Relaxed structures: Ra2YMoO6

Biaxial strain was applied to Ra2YMoO6 in the (001) plane. Positive strain is tensile. The atoms and the rest of the lattice relaxed, so that the only stress is the imposed one.

Ra2YMoO6 (Fm-3m), relaxed in GAM (VASP):
{"group": "Fm-3m", "cell": {"a": 8.583}, "sites": [["Mo", "4b", 0, 0, 0.5], ["O", "24e", 0, 0, 0.2665], ["Ra", "8c", 0.25, 0.25, 0.25], ["Y", "4a", 0, 0, 0]]}

Ra2YMoO6 (Fm-3m), relaxed in r2SCAN+rVV10 (our DFT code):
{"group": "Fm-3m", "cell": {"a": 8.446}, "sites": [["Mo", "4b", 0, 0, 0.5], ["O", "24e", 0, 0, 0.2665], ["Ra", "8c", 0.25, 0.25, 0.25], ["Y", "4a", 0, 0, 0]]}

Ra2YMoO6 (Fm-3m), relaxed in HSE06 (our DFT code):
{"group": "Fm-3m", "cell": {"a": 8.439}, "sites": [["Mo", "4b", 0, 0, 0.5], ["O", "24e", 0, 0, 0.2675], ["Ra", "8c", 0.25, 0.25, 0.25], ["Y", "4a", 0, 0, 0]]}

Ra2YMoO6 (Fm-3m), -1.5% biaxial strain in the (001) plane, relaxed in r2SCAN (our DFT code):
{"group": "I4/mmm", "cell": {"a": 5.903, "c": 8.553}, "sites": [["Mo", "2b", 0, 0, 0.5], ["O", "4e", 0, 0, 0.2671], ["O", "8h", 0.2341, 0.2341, 0.5], ["Ra", "4d", 0, 0.5, 0.25], ["Y", "2a", 0, 0, 0]]}

Ra2YMoO6 (Fm-3m), -1.5% biaxial strain in the (001) plane, relaxed in PBEsol (our DFT code):
{"group": "I4/mmm", "cell": {"a": 5.861, "c": 8.488}, "sites": [["Mo", "2b", 0, 0, 0.5], ["O", "4e", 0, 0, 0.2666], ["O", "8h", 0.2346, 0.2346, 0.5], ["Ra", "4d", 0, 0.5, 0.25], ["Y", "2a", 0, 0, 0]]}

Ra2YMoO6 (Fm-3m), -1.5% biaxial strain in the (001) plane, relaxed in GAM (VASP):
{"group": "I4/mmm", "cell": {"a": 5.978, "c": 8.672}, "sites": [["Mo", "2b", 0, 0, 0.5], ["O", "4e", 0, 0, 0.2666], ["O", "8h", 0.2342, 0.2342, 0.5], ["Ra", "4d", 0, 0.5, 0.25], ["Y", "2a", 0, 0, 0]]}

Ra2YMoO6 (Fm-3m), -1.5% biaxial strain in the (001) plane, relaxed in r2SCAN+rVV10 (our DFT code):
{"group": "I4/mmm", "cell": {"a": 5.883, "c": 8.521}, "sites": [["Mo", "2b", 0, 0, 0.5], ["O", "4e", 0, 0, 0.2668], ["O", "8h", 0.2344, 0.2344, 0.5], ["Ra", "4d", 0, 0.5, 0.25], ["Y", "2a", 0, 0, 0]]}

Ra2YMoO6 (Fm-3m), -1.5% biaxial strain in the (001) plane, relaxed in HSE06 (our DFT code):
{"group": "I4/mmm", "cell": {"a": 5.878, "c": 8.519}, "sites": [["Mo", "2b", 0, 0, 0.5], ["O", "4e", 0, 0, 0.2677], ["O", "8h", 0.2334, 0.2334, 0.5], ["Ra", "4d", 0, 0.5, 0.25], ["Y", "2a", 0, 0, 0]]}

Ra2YMoO6 (Fm-3m), -0.75% biaxial strain in the (001) plane, relaxed in r2SCAN (our DFT code):
{"group": "I4/mmm", "cell": {"a": 5.948, "c": 8.513}, "sites": [["Mo", "2b", 0, 0, 0.5], ["O", "4e", 0, 0, 0.2669], ["O", "8h", 0.2337, 0.2337, 0.5], ["Ra", "4d", 0, 0.5, 0.25], ["Y", "2a", 0, 0, 0]]}

Ra2YMoO6 (Fm-3m), -0.75% biaxial strain in the (001) plane, relaxed in PBEsol (our DFT code):
{"group": "I4/mmm", "cell": {"a": 5.905, "c": 8.45}, "sites": [["Mo", "2b", 0, 0, 0.5], ["O", "4e", 0, 0, 0.2664], ["O", "8h", 0.2342, 0.2342, 0.5], ["Ra", "4d", 0, 0.5, 0.25], ["Y", "2a", 0, 0, 0]]}

Ra2YMoO6 (Fm-3m), -0.75% biaxial strain in the (001) plane, relaxed in GAM (VASP):
{"group": "I4/mmm", "cell": {"a": 6.023, "c": 8.626}, "sites": [["Mo", "2b", 0, 0, 0.5], ["O", "4e", 0, 0, 0.2665], ["O", "8h", 0.2339, 0.2339, 0.5], ["Ra", "4d", 0, 0.5, 0.25], ["Y", "2a", 0, 0, 0]]}

Ra2YMoO6 (Fm-3m), -0.75% biaxial strain in the (001) plane, relaxed in r2SCAN+rVV10 (our DFT code):
{"group": "I4/mmm", "cell": {"a": 5.927, "c": 8.483}, "sites": [["Mo", "2b", 0, 0, 0.5], ["O", "4e", 0, 0, 0.2666], ["O", "8h", 0.234, 0.234, 0.5], ["Ra", "4d", 0, 0.5, 0.25], ["Y", "2a", 0, 0, 0]]}

Ra2YMoO6 (Fm-3m), -0.75% biaxial strain in the (001) plane, relaxed in HSE06 (our DFT code):
{"group": "I4/mmm", "cell": {"a": 5.923, "c": 8.478}, "sites": [["Mo", "2b", 0, 0, 0.5], ["O", "4e", 0, 0, 0.2676], ["O", "8h", 0.233, 0.233, 0.5], ["Ra", "4d", 0, 0.5, 0.25], ["Y", "2a", 0, 0, 0]]}

Ra2YMoO6 (Fm-3m), +0.75% biaxial strain in the (001) plane, relaxed in r2SCAN (our DFT code):
{"group": "I4/mmm", "cell": {"a": 6.038, "c": 8.438}, "sites": [["Mo", "2b", 0, 0, 0.5], ["O", "4e", 0, 0, 0.2666], ["O", "8h", 0.2329, 0.2329, 0.5], ["Ra", "4d", 0, 0.5, 0.25], ["Y", "2a", 0, 0, 0]]}

Ra2YMoO6 (Fm-3m), +0.75% biaxial strain in the (001) plane, relaxed in PBEsol (our DFT code):
{"group": "I4/mmm", "cell": {"a": 5.995, "c": 8.381}, "sites": [["Mo", "2b", 0, 0, 0.5], ["O", "4e", 0, 0, 0.266], ["O", "8h", 0.2333, 0.2333, 0.5], ["Ra", "4d", 0, 0.5, 0.25], ["Y", "2a", 0, 0, 0]]}

Ra2YMoO6 (Fm-3m), +0.75% biaxial strain in the (001) plane, relaxed in GAM (VASP):
{"group": "I4/mmm", "cell": {"a": 6.114, "c": 8.541}, "sites": [["Mo", "2b", 0, 0, 0.5], ["O", "4e", 0, 0, 0.2664], ["O", "8h", 0.2332, 0.2332, 0.5], ["Ra", "4d", 0, 0.5, 0.25], ["Y", "2a", 0, 0, 0]]}

Ra2YMoO6 (Fm-3m), +0.75% biaxial strain in the (001) plane, relaxed in r2SCAN+rVV10 (our DFT code):
{"group": "I4/mmm", "cell": {"a": 6.017, "c": 8.41}, "sites": [["Mo", "2b", 0, 0, 0.5], ["O", "4e", 0, 0, 0.2663], ["O", "8h", 0.2331, 0.2331, 0.5], ["Ra", "4d", 0, 0.5, 0.25], ["Y", "2a", 0, 0, 0]]}

Ra2YMoO6 (Fm-3m), +0.75% biaxial strain in the (001) plane, relaxed in HSE06 (our DFT code):
{"group": "I4/mmm", "cell": {"a": 6.012, "c": 8.401}, "sites": [["Mo", "2b", 0, 0, 0.5], ["O", "4e", 0, 0, 0.2675], ["O", "8h", 0.2322, 0.2322, 0.5], ["Ra", "4d", 0, 0.5, 0.25], ["Y", "2a", 0, 0, 0]]}

Ra2YMoO6 (Fm-3m), +1.5% biaxial strain in the (001) plane, relaxed in r2SCAN (our DFT code):
{"group": "I4/mmm", "cell": {"a": 6.083, "c": 8.403}, "sites": [["Mo", "2b", 0, 0, 0.5], ["O", "4e", 0, 0, 0.2665], ["O", "8h", 0.2324, 0.2324, 0.5], ["Ra", "4d", 0, 0.5, 0.25], ["Y", "2a", 0, 0, 0]]}

Ra2YMoO6 (Fm-3m), +1.5% biaxial strain in the (001) plane, relaxed in PBEsol (our DFT code):
{"group": "I4/mmm", "cell": {"a": 6.039, "c": 8.348}, "sites": [["Mo", "2b", 0, 0, 0.5], ["O", "4e", 0, 0, 0.2659], ["O", "8h", 0.2329, 0.2329, 0.5], ["Ra", "4d", 0, 0.5, 0.25], ["Y", "2a", 0, 0, 0]]}

Ra2YMoO6 (Fm-3m), +1.5% biaxial strain in the (001) plane, relaxed in GAM (VASP):
{"group": "I4/mmm", "cell": {"a": 6.16, "c": 8.501}, "sites": [["Mo", "2b", 0, 0, 0.5], ["O", "4e", 0, 0, 0.2665], ["O", "8h", 0.2329, 0.2329, 0.5], ["Ra", "4d", 0, 0.5, 0.25], ["Y", "2a", 0, 0, 0]]}

Ra2YMoO6 (Fm-3m), +1.5% biaxial strain in the (001) plane, relaxed in r2SCAN+rVV10 (our DFT code):
{"group": "I4/mmm", "cell": {"a": 6.062, "c": 8.376}, "sites": [["Mo", "2b", 0, 0, 0.5], ["O", "4e", 0, 0, 0.2662], ["O", "8h", 0.2327, 0.2327, 0.5], ["Ra", "4d", 0, 0.5, 0.25], ["Y", "2a", 0, 0, 0]]}

Ra2YMoO6 (Fm-3m), +1.5% biaxial strain in the (001) plane, relaxed in HSE06 (our DFT code):
{"group": "I4/mmm", "cell": {"a": 6.057, "c": 8.362}, "sites": [["Mo", "2b", 0, 0, 0.5], ["O", "4e", 0, 0, 0.2677], ["O", "8h", 0.232, 0.232, 0.5], ["Ra", "4d", 0, 0.5, 0.25], ["Y", "2a", 0, 0, 0]]}

Ra2YMoO6 (Fm-3m), +1.5% biaxial strain in the (001) plane, other dimensions held, relaxed in r2SCAN (our DFT code):
{"group": "I4/mmm", "cell": {"a": 6.083, "c": 8.475}, "sites": [["Mo", "2b", 0, 0, 0.5], ["O", "4e", 0, 0, 0.2669], ["O", "8h", 0.2324, 0.2324, 0.5], ["Ra", "4d", 0, 0.5, 0.25], ["Y", "2a", 0, 0, 0]]}

Ra2YMoO6 (Fm-3m), +1.5% biaxial strain in the (001) plane, other dimensions held, relaxed in PBEsol (our DFT code):
{"group": "I4/mmm", "cell": {"a": 6.039, "c": 8.415}, "sites": [["Mo", "2b", 0, 0, 0.5], ["O", "4e", 0, 0, 0.2664], ["O", "8h", 0.2328, 0.2328, 0.5], ["Ra", "4d", 0, 0.5, 0.25], ["Y", "2a", 0, 0, 0]]}

Ra2YMoO6 (Fm-3m), +1.5% biaxial strain in the (001) plane, other dimensions held, relaxed in GAM (VASP):
{"group": "I4/mmm", "cell": {"a": 6.16, "c": 8.583}, "sites": [["Mo", "2b", 0, 0, 0.5], ["O", "4e", 0, 0, 0.2668], ["O", "8h", 0.2328, 0.2328, 0.5], ["Ra", "4d", 0, 0.5, 0.25], ["Y", "2a", 0, 0, 0]]}

Ra2YMoO6 (Fm-3m), +1.5% biaxial strain in the (001) plane, other dimensions held, relaxed in r2SCAN+rVV10 (our DFT code):
{"group": "I4/mmm", "cell": {"a": 6.062, "c": 8.446}, "sites": [["Mo", "2b", 0, 0, 0.5], ["O", "4e", 0, 0, 0.2666], ["O", "8h", 0.2326, 0.2326, 0.5], ["Ra", "4d", 0, 0.5, 0.25], ["Y", "2a", 0, 0, 0]]}

Ra2YMoO6 (Fm-3m), +1.5% biaxial strain in the (001) plane, other dimensions held, relaxed in HSE03+SOC (our DFT code):
{"group": "I4/mmm", "cell": {"a": 6.06, "c": 8.443}, "sites": [["Mo", "2b", 0, 0, 0.5], ["O", "4e", 0, 0, 0.268], ["O", "8h", 0.2319, 0.2319, 0.5], ["Ra", "4d", 0, 0.5, 0.25], ["Y", "2a", 0, 0, 0]]}

Ra2YMoO6 (Fm-3m), +1.5% biaxial strain in the (001) plane, other dimensions held, relaxed in HSE06 (our DFT code):
{"group": "I4/mmm", "cell": {"a": 6.057, "c": 8.439}, "sites": [["Mo", "2b", 0, 0, 0.5], ["O", "4e", 0, 0, 0.2679], ["O", "8h", 0.2317, 0.2317, 0.5], ["Ra", "4d", 0, 0.5, 0.25], ["Y", "2a", 0, 0, 0]]}
